Relaxed structures from a DFT study of Si substituting for Ti at the coincidence interface of C54 TiSi2(001) with Ti-terminated TiN(111)

They can include metastable forms and reference structures, such as a clean host or a free molecule. Learned potentials proposed many of the starting structures, and made any amorphous part.

A periodic cell (N57Si85Ti117), relaxed in r2SCAN with the first 59 atoms held:
259
Lattice="11.873 4.1324 0 2.3153 12.3972 0 -0.4881 -0.3071 22.7451" pbc="T T T"
N 1.489 0.721 18.71
N 5.993 2.881 18.668
N 3.136 3.07 18.7
N 7.623 5.269 18.695
N 4.684 5.479 18.718
N 9.222 7.666 18.739
N 3.45 8.088 18.72
N 10.833 10.036 18.676
N 7.937 10.29 18.726
N 2.166 10.709 18.737
N 12.441 12.46 18.709
N 9.554 12.662 18.678
N 6.671 12.865 18.701
N 11.152 15.067 18.676
N 10.489 5.062 18.759
N 1.853 5.725 18.753
N 12.097 7.457 18.769
N 6.315 7.886 18.763
N 5.061 10.464 18.775
Ti 6.109 4.567 19.762
Ti 10.93 11.698 19.77
Ti 0.026 -0.016 19.913
Ti 4.564 2.109 19.883
Ti 1.655 2.391 19.912
Ti 8.968 4.285 19.94
Ti 7.717 6.919 19.888
Ti 4.81 7.104 19.927
Ti 12.232 9.164 19.925
Ti 9.324 9.356 19.869
Ti 3.497 9.743 19.923
Ti 8.077 11.992 19.931
Ti 5.141 12.143 19.874
Ti 12.467 14.15 19.894
Ti 9.672 14.332 19.906
Ti 3.227 4.673 19.955
Ti 10.572 6.721 20.025
Ti 1.941 7.447 19.95
Ti 6.492 9.552 20.028
Si 1.203 1.204 22.134
Si 3.486 2.709 22.093
Si 8.522 5.519 22.101
Si 6.182 6.657 22.086
Si 1.659 9.376 22.079
Si 10.833 9.557 22.088
Si 8.543 10.79 22.101
Si 3.856 11.013 22.117
Si 8.488 13.602 22.071
Si 10.798 15.091 22.109
Si 3.765 5.577 22.229
Si 1.316 6.602 22.236
Ti 6.071 3.892 22.257
Ti 1.279 3.96 22.319
Ti 10.782 3.991 22.339
Ti 3.899 8.213 22.34
Ti 8.494 8.15 22.325
Ti 6.212 12.269 22.303
Ti 10.915 12.4 22.256
Si 10.831 6.714 22.496
Si 6.184 9.599 22.482
Ti 5.41 2.22 1.523
Ti 12.545 14.614 1.524
Si 3.064 3.63 1.625
Si 7.846 3.617 1.586
Si 5.354 4.967 1.603
Ti 7.792 6.343 1.614
Si 3.021 9.066 1.638
Ti 10.168 10.479 1.6
Si 7.834 11.829 1.646
Si 3.054 11.855 1.622
Si 12.594 11.876 1.597
Si 5.339 13.231 1.596
Si 10.102 13.221 1.577
Ti 0.695 2.185 1.717
Si 10.117 4.988 1.687
Ti 3.034 6.348 1.68
Si 5.471 7.725 1.701
Si 10.157 7.733 1.723
Si 7.792 9.077 1.71
Si 12.488 9.084 1.68
Ti 5.38 10.499 1.704
Ti 3.063 2.207 3.75
Si 5.482 3.584 3.729
Si 10.207 11.886 3.735
Si 7.72 13.225 3.725
Si 12.485 13.229 3.724
Ti 10.142 14.604 3.741
Si 0.656 0.778 3.822
Si 0.717 3.602 3.791
Si 10.246 3.585 3.755
Si 3.027 4.944 3.784
Si 7.767 4.922 3.773
Ti 5.431 6.309 3.798
Ti 10.187 6.32 3.83
Si 3.085 7.725 3.792
Si 7.833 7.7 3.803
Si 5.395 9.07 3.804
Si 10.149 9.102 3.784
Ti 3.034 10.469 3.785
Ti 7.795 10.476 3.796
Ti 12.549 10.497 3.77
Si 5.442 11.894 3.8
Si 4.301 1.531 5.871
Si 1.835 2.827 5.886
Si 6.585 2.857 5.899
Ti 4.244 4.242 5.899
Ti 9.014 4.231 5.915
Si 1.883 5.637 5.886
Si 6.667 5.603 5.933
Si 4.19 6.989 5.919
Si 8.936 6.966 5.939
Ti 6.601 8.35 5.92
Ti 1.83 8.39 5.879
Ti 11.351 8.369 5.889
Si 9.003 9.742 5.896
Si 4.253 9.761 5.918
Si 6.554 11.105 5.899
Si 11.304 11.148 5.879
Ti 4.206 12.498 5.949
Ti 8.956 12.517 5.856
Si 11.389 13.913 5.896
Si 11.42 5.611 5.961
Si 13.649 15.243 5.954
Ti 1.902 4.215 7.991
Si 1.824 6.992 7.995
Si 11.324 7.016 8.035
Si 2.059 9.73 8.009
Si 6.664 9.757 8.021
Si 11.347 9.775 7.96
Si 8.963 11.104 7.963
Ti 6.566 12.527 7.972
Si 8.991 13.858 7.993
Si 11.141 15.215 8.027
Si 1.935 1.51 8.074
Si 4.21 2.855 8.06
Ti 6.623 4.214 8.142
Si 4.282 5.633 8.06
Si 9.066 5.621 8.059
Si 6.57 6.934 8.076
Ti 4.269 8.364 8.075
Ti 8.98 8.365 8.076
Si 4.192 11.088 8.093
Ti 11.335 12.498 8.083
Ti 11.426 4.223 8.165
Si 12.55 14.553 9.783
Si 12.45 8.968 9.938
Si 7.769 11.774 9.946
Ti 0.591 2.147 10.136
Ti 5.544 2.124 10.098
Ti 7.859 6.145 10.143
Ti 2.88 6.169 10.091
Ti 5.471 10.43 10.141
Ti 10.17 10.421 10.1
Si 5.751 7.788 10.249
Si 5.17 4.917 10.33
Si 10.132 7.776 10.306
Si 5.578 13.271 10.297
Si 2.921 3.45 10.351
Si 10.22 4.991 10.419
Si 7.888 9.022 10.379
Si 12.487 11.816 10.376
Si 3.446 11.911 10.419
Si 9.92 12.954 10.449
Si 7.605 3.614 10.453
Si 3.432 8.605 10.469
Ti 12.186 9.152 12.393
Ti 8.105 11.966 12.431
Ti 12.545 14.151 12.43
Ti 4.429 2.16 12.529
Ti 3.286 4.79 12.527
Ti 10.577 6.691 12.524
Ti 4.807 7.143 12.509
Ti 1.996 7.439 12.509
Ti 6.445 9.537 12.547
Ti 10.947 11.753 12.545
Ti 9.664 14.373 12.528
Ti -0.065 0.067 12.584
Ti 1.644 2.406 12.58
Ti 8.946 4.38 12.557
Ti 6.157 4.537 12.608
Ti 7.69 7.016 12.604
Ti 9.34 9.312 12.575
Ti 3.569 9.886 12.56
Ti 5.154 12.155 12.561
N 2.982 1.429 13.744
N 4.608 3.827 13.723
N 1.724 4.083 13.673
N 9.082 6.03 13.749
N 6.208 6.238 13.72
N 3.331 6.455 13.729
N 10.73 8.385 13.705
N 4.939 8.838 13.708
N 2.064 9.092 13.683
N 12.35 10.799 13.68
N 9.444 11.006 13.701
N 6.577 11.225 13.692
N 11.076 13.426 13.695
N 8.167 13.619 13.697
N 12.657 15.794 13.701
N 0.114 1.685 13.752
N 7.492 3.608 13.772
N 7.828 8.638 13.773
N 3.667 11.494 13.765
Ti 5.975 2.886 14.938
Ti 4.722 5.504 14.944
Ti 1.837 5.716 14.912
Ti 12.097 7.469 14.937
Ti 3.452 8.123 14.944
Ti 10.843 10.068 14.911
Ti 7.94 10.292 14.94
Ti 2.175 10.729 14.935
Ti 12.457 12.475 14.913
Ti 9.56 12.672 14.91
Ti 6.678 12.882 14.924
Ti 11.18 15.075 14.934
Ti 1.484 0.723 14.97
Ti 3.107 3.11 14.951
Ti 10.472 5.072 14.963
Ti 7.595 5.295 14.964
Ti 9.216 7.683 14.969
Ti 6.319 7.892 14.971
Ti 5.062 10.503 14.957
N -0.016 -0.003 16.239
N 4.481 2.153 16.209
N 1.601 2.392 16.233
N 8.986 4.344 16.224
N 6.094 4.555 16.212
N 3.209 4.778 16.215
N 10.606 6.733 16.233
N 7.719 6.955 16.238
N 4.82 7.174 16.227
N 1.95 7.388 16.205
N 12.217 9.127 16.208
N 9.334 9.337 16.219
N 6.444 9.554 16.236
N 3.563 9.777 16.228
N 10.948 11.73 16.19
N 8.061 11.948 16.206
N 5.184 12.161 16.227
N 12.563 14.13 16.209
N 9.678 14.332 16.198
Ti 2.982 1.43 17.492
Ti 0.111 1.664 17.531
Ti 7.492 3.61 17.467
Ti 4.589 3.829 17.474
Ti 1.722 4.053 17.515
Ti 9.103 6.001 17.519
Ti 6.203 6.226 17.488
Ti 3.336 6.43 17.505
Ti 10.726 8.391 17.508
Ti 7.818 8.606 17.526
Ti 4.949 8.834 17.538
Ti 2.054 9.048 17.492
Ti 12.334 10.785 17.472
Ti 9.443 10.988 17.463
Ti 6.564 11.208 17.516
Ti 3.678 11.438 17.501
Ti 11.063 13.397 17.464
Ti 8.186 13.606 17.475
Ti 12.683 15.792 17.513

A periodic cell (N57Si85Ti117), relaxed in r2SCAN with the first 59 atoms held:
259
Lattice="11.873 4.1324 0 2.3153 12.3972 0 -0.4881 -0.3071 22.7451" pbc="T T T"
N 1.489 0.721 18.71
N 5.993 2.881 18.668
N 3.136 3.07 18.7
N 7.623 5.269 18.695
N 4.684 5.479 18.718
N 9.222 7.666 18.739
N 3.45 8.088 18.72
N 10.833 10.036 18.676
N 7.937 10.29 18.726
N 2.166 10.709 18.737
N 12.441 12.46 18.709
N 9.554 12.662 18.678
N 6.671 12.865 18.701
N 11.152 15.067 18.676
N 10.489 5.062 18.759
N 1.853 5.725 18.753
N 12.097 7.457 18.769
N 6.315 7.886 18.763
N 5.061 10.464 18.775
Ti 6.109 4.567 19.762
Ti 10.93 11.698 19.77
Ti 0.026 -0.016 19.913
Ti 4.564 2.109 19.883
Ti 1.655 2.391 19.912
Ti 8.968 4.285 19.94
Ti 7.717 6.919 19.888
Ti 4.81 7.104 19.927
Ti 12.232 9.164 19.925
Ti 9.324 9.356 19.869
Ti 3.497 9.743 19.923
Ti 8.077 11.992 19.931
Ti 5.141 12.143 19.874
Ti 12.467 14.15 19.894
Ti 9.672 14.332 19.906
Ti 3.227 4.673 19.955
Ti 10.572 6.721 20.025
Ti 1.941 7.447 19.95
Ti 6.492 9.552 20.028
Si 1.203 1.204 22.134
Si 3.486 2.709 22.093
Si 8.522 5.519 22.101
Si 6.182 6.657 22.086
Si 1.659 9.376 22.079
Si 10.833 9.557 22.088
Si 8.543 10.79 22.101
Si 3.856 11.013 22.117
Si 8.488 13.602 22.071
Si 10.798 15.091 22.109
Si 3.765 5.577 22.229
Si 1.316 6.602 22.236
Ti 6.071 3.892 22.257
Ti 1.279 3.96 22.319
Ti 10.782 3.991 22.339
Ti 3.899 8.213 22.34
Ti 8.494 8.15 22.325
Ti 6.212 12.269 22.303
Ti 10.915 12.4 22.256
Si 10.831 6.714 22.496
Si 6.184 9.599 22.482
Ti 5.406 2.228 1.526
Ti 12.54 14.625 1.532
Si 3.061 3.638 1.628
Si 7.843 3.628 1.591
Si 5.348 4.974 1.605
Ti 7.785 6.349 1.619
Si 3.017 9.075 1.64
Ti 10.164 10.486 1.599
Si 7.827 11.837 1.65
Si 3.049 11.864 1.628
Si 12.59 11.886 1.599
Si 5.334 13.239 1.596
Si 10.098 13.23 1.575
Ti 0.691 2.192 1.718
Si 10.111 4.992 1.695
Ti 3.029 6.356 1.683
Si 5.463 7.736 1.709
Si 10.153 7.737 1.724
Si 7.787 9.082 1.711
Si 12.483 9.089 1.676
Ti 5.376 10.508 1.705
Si 5.467 3.595 3.738
Si 10.182 11.898 3.732
Si 7.7 13.235 3.729
Si 12.465 13.242 3.736
Ti 10.117 14.616 3.74
Si 0.63 0.788 3.826
Ti 3.045 2.218 3.754
Si 0.697 3.608 3.789
Si 10.225 3.596 3.788
Si 7.75 4.929 3.789
Si 3.007 4.956 3.787
Ti 5.409 6.321 3.803
Ti 10.164 6.334 3.838
Si 3.052 7.739 3.799
Si 7.807 7.71 3.807
Si 5.363 9.085 3.808
Si 10.124 9.114 3.779
Ti 3.006 10.484 3.79
Ti 7.768 10.486 3.798
Ti 12.526 10.502 3.764
Si 5.418 11.908 3.802
Si 4.289 1.557 5.876
Si 1.812 2.847 5.885
Si 6.58 2.88 5.919
Ti 4.227 4.262 5.903
Si 6.641 5.624 5.939
Si 1.855 5.654 5.888
Si 4.163 7.015 5.917
Si 8.913 6.989 5.946
Ti 1.809 8.421 5.904
Ti 6.57 8.374 5.921
Ti 11.323 8.385 5.877
Si 4.206 9.789 5.928
Si 8.971 9.756 5.896
Si 6.522 11.126 5.901
Si 11.284 11.159 5.86
Ti 8.943 12.542 5.862
Si 11.369 13.935 5.888
Ti 8.984 4.241 5.966
Si 11.391 5.627 5.975
Ti 4.182 12.522 5.955
Si 13.625 15.246 5.997
Si 11.293 9.795 7.937
Ti 1.868 4.23 7.986
Si 1.773 7.01 8.006
Si 11.277 7.054 8.027
Si 6.602 9.779 8.024
Si 8.905 11.126 7.956
Ti 11.275 12.486 8.05
Ti 6.532 12.554 7.974
Si 9.001 13.889 8.004
Si 1.907 1.535 8.083
Si 4.204 2.891 8.07
Si 4.237 5.656 8.054
Si 9.014 5.669 8.094
Si 6.516 6.982 8.069
Ti 4.161 8.404 8.062
Ti 8.933 8.396 8.081
Si 4.122 11.104 8.083
Si 11.293 15.164 8.135
Ti 6.62 4.249 8.158
Ti 11.392 4.268 8.213
Si 1.784 9.753 8.163
Si 12.432 9.086 9.909
Si 7.742 11.817 9.947
Ti 5.559 2.197 10.101
Ti 0.581 2.311 10.127
Ti 2.879 6.212 10.094
Ti 5.418 10.47 10.14
Ti 10.126 10.465 10.086
Ti 7.73 6.192 10.165
Si 5.556 7.814 10.172
Si 12.758 15.24 10.243
Si 2.939 3.492 10.332
Si 5.149 5.044 10.347
Si 10.105 7.884 10.342
Si 12.484 11.76 10.343
Si 5.631 13.316 10.319
Si 7.768 3.551 10.38
Si 10.164 5.266 10.352
Si 3.229 8.717 10.415
Si 7.817 9.033 10.361
Si 3.472 12.091 10.352
Si 9.906 12.984 10.437
Ti 12.183 9.142 12.38
Ti 8.111 11.969 12.426
Ti -0.075 0.048 12.543
Ti 4.443 2.16 12.533
Ti 8.989 4.356 12.515
Ti 3.294 4.786 12.522
Ti 10.592 6.697 12.525
Ti 4.833 7.111 12.479
Ti 1.999 7.429 12.512
Ti 6.447 9.526 12.532
Ti 10.948 11.759 12.534
Ti 12.563 14.117 12.502
Ti 9.676 14.376 12.53
Ti 1.65 2.39 12.566
Ti 6.188 4.529 12.577
Ti 7.729 6.991 12.643
Ti 9.34 9.315 12.572
Ti 3.581 9.859 12.566
Ti 5.155 12.149 12.555
N 2.989 1.422 13.74
N 0.12 1.674 13.739
N 4.623 3.828 13.713
N 1.73 4.074 13.662
N 9.105 6.015 13.75
N 6.223 6.223 13.723
N 3.344 6.447 13.719
N 10.734 8.389 13.709
N 4.947 8.821 13.697
N 2.083 9.073 13.706
N 12.351 10.791 13.672
N 9.449 11.006 13.699
N 6.58 11.218 13.681
N 3.663 11.483 13.749
N 11.068 13.416 13.71
N 8.175 13.617 13.695
N 12.671 15.782 13.722
N 7.513 3.609 13.759
N 7.834 8.638 13.767
Ti 5.982 2.887 14.932
Ti 3.11 3.103 14.946
Ti 4.732 5.499 14.937
Ti 1.841 5.71 14.906
Ti 12.105 7.468 14.929
Ti 3.461 8.112 14.941
Ti 10.85 10.069 14.909
Ti 7.942 10.287 14.936
Ti 5.07 10.498 14.949
Ti 2.19 10.718 14.947
Ti 12.46 12.465 14.922
Ti 9.564 12.671 14.912
Ti 6.682 12.877 14.921
Ti 11.184 15.067 14.94
Ti 1.488 0.713 14.958
Ti 10.478 5.064 14.958
Ti 7.607 5.282 14.961
Ti 9.222 7.685 14.975
Ti 6.325 7.891 14.965
N -0.01 -0.007 16.237
N 4.486 2.152 16.203
N 1.605 2.388 16.226
N 8.993 4.341 16.225
N 6.099 4.553 16.208
N 3.215 4.774 16.208
N 10.611 6.728 16.229
N 7.724 6.951 16.235
N 4.827 7.167 16.225
N 1.956 7.382 16.206
N 12.22 9.123 16.205
N 9.337 9.336 16.217
N 6.448 9.55 16.233
N 3.57 9.771 16.228
N 10.949 11.726 16.193
N 8.061 11.946 16.205
N 5.187 12.158 16.223
N 12.568 14.126 16.214
N 9.68 14.33 16.199
Ti 2.984 1.429 17.49
Ti 0.114 1.663 17.528
Ti 7.494 3.61 17.466
Ti 4.592 3.828 17.472
Ti 1.724 4.051 17.513
Ti 9.106 5.999 17.521
Ti 6.206 6.224 17.485
Ti 3.338 6.427 17.503
Ti 10.728 8.389 17.506
Ti 7.819 8.605 17.527
Ti 4.951 8.833 17.534
Ti 2.057 9.045 17.494
Ti 12.336 10.781 17.472
Ti 9.442 10.986 17.462
Ti 6.564 11.207 17.514
Ti 3.682 11.437 17.5
Ti 11.064 13.395 17.466
Ti 8.187 13.606 17.474
Ti 12.685 15.791 17.512

A slab (N57Si85Ti117, net moment 9.9 μB), relaxed in r2SCAN with the first 59 atoms held:
259
Lattice="11.873 4.1324 0 2.3153 12.3972 0 0 0 33.44" pbc="T T F"
N 5.993 2.881 12.629
N 10.833 10.036 12.637
N 9.554 12.662 12.638
N 11.152 15.067 12.637
N 1.489 0.721 12.671
N 3.136 3.07 12.661
N 10.489 5.062 12.72
N 7.623 5.269 12.656
N 4.684 5.479 12.679
N 1.853 5.725 12.714
N 12.097 7.457 12.729
N 9.222 7.666 12.7
N 6.315 7.886 12.724
N 3.45 8.088 12.681
N 7.937 10.29 12.687
N 5.061 10.464 12.736
N 2.166 10.709 12.698
N 12.441 12.46 12.67
N 6.671 12.865 12.661
Ti 6.109 4.567 13.722
Ti 10.93 11.698 13.731
Ti 4.564 2.109 13.843
Ti 7.717 6.919 13.849
Ti 9.324 9.356 13.83
Ti 5.141 12.143 13.834
Ti 1.655 2.391 13.873
Ti 8.968 4.285 13.901
Ti 3.227 4.673 13.916
Ti 4.81 7.104 13.888
Ti 1.941 7.447 13.91
Ti 12.232 9.164 13.885
Ti 3.497 9.743 13.884
Ti 8.077 11.992 13.892
Ti 2.341 12.381 13.874
Ti 12.467 14.15 13.855
Ti 9.672 14.332 13.866
Ti 10.572 6.721 13.986
Ti 6.492 9.552 13.988
Si 6.182 6.657 16.047
Si 10.833 9.557 16.049
Si 13.532 13.508 16.039
Si 8.488 13.602 16.032
Si 1.203 1.204 16.094
Si 3.486 2.709 16.054
Si 8.522 5.519 16.061
Si 8.543 10.79 16.062
Si 3.856 11.013 16.078
Si 10.798 15.091 16.07
Ti 6.071 3.892 16.218
Si 3.765 5.577 16.19
Si 1.316 6.602 16.196
Ti 10.915 12.4 16.217
Ti 1.279 3.96 16.28
Ti 10.782 3.991 16.3
Ti 3.899 8.213 16.301
Ti 8.494 8.15 16.286
Ti 6.212 12.269 16.264
Si 6.184 9.599 16.443
Si 10.831 6.714 16.457
Ti 4.488 2.155 6.504
Ti 1.608 2.373 6.511
Ti 8.99 4.333 6.506
Ti 6.106 4.551 6.503
Ti 3.222 4.767 6.507
Ti 10.603 6.722 6.513
Ti 7.722 6.941 6.51
Ti 4.84 7.161 6.512
Ti 1.958 7.377 6.51
Ti 12.215 9.114 6.511
Ti 9.335 9.328 6.511
Ti 6.455 9.548 6.514
Ti 3.575 9.77 6.515
Ti 10.95 11.723 6.502
Ti 8.069 11.939 6.505
Ti 5.189 12.158 6.512
Ti 2.312 12.38 6.511
Ti 12.569 14.12 6.505
Ti 9.687 14.336 6.499
N 2.988 1.429 7.669
N 7.487 3.607 7.662
N 4.602 3.824 7.662
N 1.723 4.041 7.671
N 11.983 5.781 7.675
N 9.105 5.998 7.674
N 6.219 6.217 7.67
N 3.337 6.436 7.67
N 10.717 8.386 7.674
N 7.835 8.604 7.674
N 4.955 8.823 7.676
N 2.077 9.044 7.672
N 12.332 10.782 7.669
N 9.449 10.995 7.666
N 6.569 11.213 7.671
N 3.691 11.435 7.677
N 11.066 13.393 7.661
N 8.183 13.608 7.662
N 12.685 15.787 7.67
Ti 1.488 0.704 8.904
Ti 5.984 2.88 8.884
Ti 3.102 3.097 8.897
Ti 10.485 5.057 8.91
Ti 7.602 5.276 8.893
Ti 4.717 5.49 8.892
Ti 1.841 5.707 8.904
Ti 12.099 7.447 8.909
Ti 9.216 7.665 8.908
Ti 6.334 7.882 8.91
Ti 3.455 8.1 8.91
Ti 10.832 10.054 8.895
Ti 7.947 10.27 8.903
Ti 5.069 10.488 8.909
Ti 2.19 10.711 8.903
Ti 12.447 12.45 8.89
Ti 9.564 12.664 8.885
Ti 6.682 12.879 8.895
Ti 11.183 15.062 8.893
N 4.486 2.15 10.164
N 1.604 2.374 10.187
N 8.989 4.336 10.173
N 6.1 4.553 10.16
N 3.214 4.766 10.177
N 10.603 6.72 10.19
N 7.723 6.94 10.186
N 4.831 7.161 10.185
N 1.955 7.378 10.178
N 12.216 9.111 10.184
N 9.33 9.321 10.183
N 6.448 9.542 10.194
N 3.571 9.765 10.191
N 10.947 11.72 10.165
N 8.058 11.936 10.171
N 5.184 12.152 10.183
N 12.565 14.125 10.172
N 9.678 14.332 10.156
N 14.18 16.515 10.19
Ti 7.493 3.609 11.425
Ti 4.593 3.826 11.432
Ti 6.208 6.224 11.443
Ti 12.336 10.777 11.443
Ti 9.438 10.984 11.431
Ti 11.062 13.396 11.428
Ti 8.186 13.605 11.437
Ti 2.983 1.428 11.451
Ti 1.724 4.044 11.482
Ti 11.985 5.788 11.489
Ti 9.107 5.997 11.475
Ti 3.337 6.426 11.472
Ti 10.722 8.378 11.472
Ti 7.82 8.6 11.484
Ti 4.952 8.829 11.498
Ti 2.056 9.044 11.457
Ti 6.563 11.204 11.478
Ti 3.681 11.436 11.461
Ti 12.684 15.79 11.474
Ti 4.93 1.94 18.241
Ti 12.068 14.341 18.223
Si 7.369 3.345 18.289
Si 2.591 3.351 18.34
Si 4.873 4.69 18.319
Ti 7.314 6.079 18.319
Si 2.536 8.791 18.34
Ti 9.691 10.209 18.31
Si 2.577 11.586 18.323
Si 12.117 11.599 18.301
Si 9.617 12.948 18.287
Si 4.855 12.961 18.307
Si 9.642 4.728 18.374
Ti 2.558 6.073 18.39
Ti 12.094 6.054 18.416
Si 4.997 7.455 18.413
Si 9.688 7.477 18.429
Si 7.311 8.819 18.43
Si 12.008 8.815 18.386
Ti 4.9 10.229 18.416
Si 7.356 11.562 18.374
Si 4.996 3.321 20.448
Si 12.007 12.965 20.414
Ti 9.645 14.344 20.437
Si 12.064 15.716 20.423
Si 0.175 0.52 20.499
Ti 2.581 1.94 20.485
Si 2.535 4.679 20.504
Si 7.268 4.665 20.458
Ti 4.931 6.055 20.52
Ti 9.679 6.071 20.519
Si 7.338 7.449 20.519
Si 2.603 7.468 20.497
Si 12.093 7.478 20.498
Si 4.901 8.805 20.522
Si 9.649 8.842 20.511
Ti 2.564 10.197 20.484
Ti 7.308 10.219 20.542
Ti 12.064 10.23 20.478
Si 4.958 11.636 20.514
Si 9.721 11.622 20.454
Si 7.228 12.96 20.456
Si 10.872 13.656 22.538
Si 13.186 15.013 22.549
Si 1.368 2.63 22.602
Si 6.1 2.603 22.62
Ti 3.771 4.01 22.615
Ti 8.532 4.007 22.566
Si 6.171 5.349 22.616
Si 1.41 5.414 22.603
Si 10.93 5.408 22.582
Ti 6.122 8.145 22.633
Ti 10.884 8.152 22.618
Si 6.061 10.935 22.649
Si 10.815 10.867 22.58
Ti 3.708 12.276 22.636
Ti 8.47 12.265 22.582
Ti 13.211 12.27 22.579
Si 3.723 6.789 22.672
Si 8.472 6.769 22.655
Si 3.771 9.518 22.673
Si 8.511 9.512 22.682
Si 6.141 13.671 22.67
Ti 1.371 4.016 24.75
Ti 10.896 3.999 24.661
Si 8.588 5.341 24.705
Si 3.632 5.393 24.732
Si 6.191 6.7 24.672
Si 10.872 6.742 24.737
Si 6.057 9.582 24.709
Si 8.584 10.921 24.728
Ti 10.871 12.289 24.69
Si 8.618 13.6 24.716
Si 13.229 13.678 24.678
Si 10.782 15.005 24.681
Si 1.45 1.299 24.757
Si 3.615 2.667 24.776
Ti 6.128 4.004 24.828
Si 1.317 6.8 24.755
Si 10.933 9.507 24.761
Si 3.646 10.921 24.774
Ti 3.813 8.13 24.928
Ti 8.435 8.15 24.892
Ti 6.097 12.255 24.891
Si 5.013 1.935 26.521
Si 4.95 5.892 26.651
Si 7.321 10.462 26.685
Si 7.554 3.327 26.833
Si 9.756 4.67 26.84
Ti 7.461 5.988 26.811
Si 9.853 7.4 26.843
Si 6.256 8.156 26.823
Ti 11.992 14.371 26.817
Ti 12.06 6.043 26.889
Ti 2.425 6.093 26.913
Si 2.283 8.949 26.853
Ti 4.767 10.219 26.907
Ti 9.821 10.239 26.893
Si 2.404 11.608 26.899
Si 12.046 11.707 26.9
Si 4.581 12.872 26.923
Si 11.978 8.723 26.953
Si 9.877 12.802 27.053
Si 2.245 3.531 27.181
Si 4.029 7.894 27.892
